Relaxed structures from a DFT study of SiH3(NMe2) adsorbed on amorphous SiO2 with 4.1 F per nm²

They can include metastable forms and reference structures, such as a clean host or a free molecule. Learned potentials proposed many of the starting structures, and made any amorphous part.

A slab (C2F6H15NO54Si30), relaxed in r2SCAN+rVV10 with the first 34 atoms held:
108
Lattice="12.0481 0 0 -0.1842 12.0409 0 0 0 31" pbc="T T F"
H 6.495 8.504 5
H 1.397 2.37 5.221
H 5.891 4.253 5.189
H 11.44 11.547 5.236
O 0.269 11.591 5.618
O 0.771 2.226 5.933
O 8.161 3.645 6.092
H 10.633 4.226 6.212
Si 6.606 3.958 6.436
Si 6.571 8.685 6.449
Si 0.771 0.764 6.654
O 7.192 10.182 6.744
H 2.94 4.14 6.884
Si 9.444 3.98 7.027
O 5.941 2.668 7.147
O 7.549 7.546 7.092
O 5.076 8.57 7.086
O 2.237 0.405 7.21
O 6.488 5.182 7.481
O 9.145 0.083 7.704
O 11.695 0.874 7.784
O 9.067 5.368 7.81
O 3.884 10.753 7.875
O 9.703 2.679 7.951
Si 7.654 6.183 7.968
Si 7.948 10.878 8
Si 3.326 0.06 8.346
Si 10.2 1.178 8.301
Si 4.285 9.267 8.312
O 8.806 9.659 8.647
O 2.967 8.441 8.835
O 6.863 11.426 9.101
O 5.329 9.28 9.562
O 2.308 11.819 9.685
Si 3.016 4.3 8.328
O 3.017 5.894 8.472
O 4.471 1.164 8.66
Si 5.359 2.515 8.661
O 4.383 3.748 8.99
O 1.804 3.587 9.134
O 7.308 6.459 9.519
Si 2.845 7.025 9.582
O 6.536 2.621 9.785
O 10.349 1.101 9.902
Si 9.181 9.482 10.223
O 1.405 6.785 10.29
O 11.738 3.287 10.539
O 10.657 10.033 10.495
O 4.123 7.042 10.596
O 9.049 3.19 10.744
Si 1.307 3.32 10.654
O 9.007 7.966 10.739
Si 7.103 11.499 10.709
Si 10.462 2.377 10.905
Si 4.968 8.404 10.926
Si 7.62 2.446 10.973
Si 7.662 7.085 10.956
Si 2.001 0.296 11.131
O 7.966 0.871 11.051
O 8.142 10.348 11.1
O 1.965 1.93 11.206
O 0.312 11.831 11.341
O 6.405 7.954 11.522
O 1.721 4.575 11.618
O 5.85 11.373 11.732
Si 1.199 6.114 11.764
Si 11.408 10.624 11.796
O 4 9.279 11.875
O 7.981 5.925 12.027
O 0.227 9.377 12.336
O 2.741 11.628 12.258
O 10.724 1.85 12.398
O 11.735 6.077 12.381
O 7.119 2.813 12.473
H 3.948 3.567 12.708
O 1.924 7.228 12.711
H 4.97 5.004 12.875
O 10.362 11.272 12.869
Si 3.354 10.294 12.962
C 4.414 4.246 13.431
Si 1.129 8.503 13.36
Si 5.897 11.393 13.376
Si 10.277 0.726 13.456
Si 8.543 5.677 13.506
F 9.197 4.243 13.571
Si 7.391 1.926 13.817
O 6.199 0.849 13.938
O 8.754 1.06 13.855
Si 11.3 6.502 13.902
O 9.701 6.722 13.916
O 2.261 9.524 13.884
F 7.115 10.524 13.855
O 4.539 10.766 13.942
H 5.13 3.661 14.025
H 2.049 3.253 14.224
H 4.525 7.203 14.174
N 3.399 4.861 14.266
O 0.052 7.831 14.382
F 7.371 5.757 14.535
F 11.166 0.877 14.742
F 11.659 5.329 14.885
C 2.593 3.863 14.955
F 7.323 2.878 15.056
Si 3.83 6.296 15.122
H 3.204 3.183 15.568
H 1.858 4.343 15.601
H 2.582 6.921 15.629
H 4.729 6.073 16.292

A slab (C2F6H15NO54Si30), relaxed in r2SCAN+rVV10 with the first 34 atoms held:
108
Lattice="12.0481 0 0 -0.1842 12.0409 0 0 0 31" pbc="T T F"
H 6.495 8.504 5
H 1.397 2.37 5.221
H 5.891 4.253 5.189
H 11.44 11.547 5.236
O 0.269 11.591 5.618
O 0.771 2.226 5.933
O 8.161 3.645 6.092
H 10.633 4.226 6.212
Si 6.606 3.958 6.436
Si 6.571 8.685 6.449
Si 0.771 0.764 6.654
O 7.192 10.182 6.744
H 2.94 4.14 6.884
Si 9.444 3.98 7.027
O 5.941 2.668 7.147
O 7.549 7.546 7.092
O 5.076 8.57 7.086
O 2.237 0.405 7.21
O 6.488 5.182 7.481
O 9.145 0.083 7.704
O 11.695 0.874 7.784
O 9.067 5.368 7.81
O 3.884 10.753 7.875
O 9.703 2.679 7.951
Si 7.654 6.183 7.968
Si 7.948 10.878 8
Si 3.326 0.06 8.346
Si 10.2 1.178 8.301
Si 4.285 9.267 8.312
O 8.806 9.659 8.647
O 2.967 8.441 8.835
O 6.863 11.426 9.101
O 5.329 9.28 9.562
O 2.308 11.819 9.685
Si 3.001 4.29 8.328
O 2.976 5.883 8.488
O 4.471 1.164 8.659
Si 5.355 2.519 8.66
O 4.375 3.75 8.987
O 1.792 3.549 9.115
O 7.311 6.456 9.52
Si 2.833 7.028 9.586
O 6.532 2.628 9.783
O 10.347 1.101 9.902
Si 9.184 9.485 10.224
O 1.393 6.823 10.307
O 10.662 10.027 10.507
Si 1.311 3.306 10.648
O 11.741 3.28 10.559
O 4.123 7.037 10.586
O 9.046 3.19 10.748
O 9.007 7.968 10.738
Si 7.102 11.501 10.709
Si 10.457 2.372 10.91
Si 4.97 8.397 10.921
Si 7.613 2.452 10.974
Si 7.667 7.083 10.956
Si 2.005 0.288 11.135
O 7.955 0.877 11.055
O 8.146 10.354 11.099
O 1.977 1.921 11.202
O 0.319 11.819 11.359
O 6.405 7.947 11.521
O 1.755 4.586 11.565
O 5.848 11.365 11.731
Si 1.207 6.108 11.763
Si 11.411 10.613 11.812
O 4.006 9.261 11.883
O 7.994 5.928 12.031
O 2.749 11.611 12.254
O 10.702 1.834 12.399
O 11.754 6.048 12.402
O 0.228 9.359 12.354
O 7.102 2.824 12.471
O 1.945 7.198 12.732
O 10.36 11.262 12.882
H 3.971 3.623 12.966
Si 3.361 10.284 12.964
H 4.208 5.365 13.136
Si 1.143 8.482 13.365
Si 5.896 11.396 13.374
Si 10.26 0.718 13.464
Si 8.553 5.684 13.511
F 9.191 4.242 13.584
H 0.829 3.005 13.703
C 4.064 4.431 13.694
Si 7.373 1.933 13.814
O 6.181 0.854 13.928
O 8.736 1.065 13.861
Si 11.318 6.483 13.919
O 9.722 6.719 13.919
O 2.276 9.503 13.888
F 7.123 10.538 13.857
O 4.546 10.753 13.944
H 4.972 4.255 14.288
O 0.083 7.805 14.399
N 2.88 4.507 14.535
F 7.383 5.785 14.541
H 2.715 1.869 14.608
Si 1.893 3.108 14.738
F 11.141 0.87 14.755
F 11.654 5.321 14.924
F 7.289 2.89 15.05
H 3.137 6.514 15.096
C 2.989 5.531 15.559
H 1.252 3.164 16.072
H 3.841 5.354 16.231
H 2.08 5.572 16.158

A slab (C2F6H15NO54Si30), relaxed in r2SCAN+rVV10 with the first 34 atoms held:
108
Lattice="12.0481 0 0 -0.1842 12.0409 0 0 0 31" pbc="T T F"
H 6.495 8.504 5
H 1.397 2.37 5.221
H 5.891 4.253 5.189
H 11.44 11.547 5.236
O 0.269 11.591 5.618
O 0.771 2.226 5.933
O 8.161 3.645 6.092
H 10.633 4.226 6.212
Si 6.606 3.958 6.436
Si 6.571 8.685 6.449
Si 0.771 0.764 6.654
O 7.192 10.182 6.744
H 2.94 4.14 6.884
Si 9.444 3.98 7.027
O 5.941 2.668 7.147
O 7.549 7.546 7.092
O 5.076 8.57 7.086
O 2.237 0.405 7.21
O 6.488 5.182 7.481
O 9.145 0.083 7.704
O 11.695 0.874 7.784
O 9.067 5.368 7.81
O 3.884 10.753 7.875
O 9.703 2.679 7.951
Si 7.654 6.183 7.968
Si 7.948 10.878 8
Si 3.326 0.06 8.346
Si 10.2 1.178 8.301
Si 4.285 9.267 8.312
O 8.806 9.659 8.647
O 2.967 8.441 8.835
O 6.863 11.426 9.101
O 5.329 9.28 9.562
O 2.308 11.819 9.685
Si 3.001 4.29 8.329
O 2.976 5.883 8.487
O 4.47 1.165 8.659
Si 5.355 2.519 8.66
O 4.376 3.75 8.987
O 1.792 3.551 9.117
O 7.31 6.456 9.52
Si 2.833 7.028 9.586
O 6.532 2.628 9.784
O 10.347 1.101 9.902
Si 9.184 9.485 10.223
O 1.394 6.822 10.309
O 10.662 10.026 10.506
Si 1.311 3.306 10.649
O 11.741 3.28 10.56
O 4.123 7.037 10.586
O 9.047 3.19 10.747
O 9.007 7.968 10.738
Si 7.102 11.5 10.709
Si 10.457 2.372 10.91
Si 4.97 8.397 10.921
Si 7.613 2.452 10.974
Si 7.666 7.083 10.956
Si 2.005 0.288 11.135
O 7.955 0.876 11.055
O 8.147 10.354 11.099
O 1.977 1.921 11.203
O 0.319 11.819 11.358
O 6.405 7.948 11.521
O 1.755 4.585 11.568
O 5.849 11.364 11.731
Si 1.208 6.107 11.765
Si 11.411 10.613 11.812
O 4.005 9.26 11.883
O 7.993 5.927 12.03
O 2.749 11.611 12.254
O 10.701 1.833 12.399
O 11.754 6.048 12.403
O 0.229 9.358 12.352
O 7.103 2.823 12.471
O 1.945 7.198 12.733
O 10.36 11.261 12.882
H 3.967 3.632 12.974
Si 3.361 10.284 12.964
H 4.198 5.375 13.151
Si 1.143 8.482 13.365
Si 5.896 11.395 13.374
Si 10.26 0.716 13.464
Si 8.553 5.684 13.509
F 9.192 4.243 13.583
H 0.817 3.005 13.702
C 4.052 4.439 13.705
Si 7.373 1.932 13.815
O 6.182 0.854 13.928
O 8.736 1.063 13.861
Si 11.316 6.484 13.919
O 9.72 6.721 13.917
O 2.276 9.503 13.889
F 7.122 10.537 13.857
O 4.547 10.753 13.944
H 4.957 4.264 14.305
O 0.082 7.806 14.399
N 2.863 4.509 14.538
F 7.382 5.784 14.54
H 2.705 1.871 14.606
Si 1.88 3.107 14.738
F 11.142 0.868 14.755
F 11.649 5.323 14.926
F 7.291 2.888 15.05
H 3.117 6.515 15.104
C 2.965 5.531 15.564
H 1.237 3.158 16.071
H 3.812 5.353 16.242
H 2.052 5.572 16.157
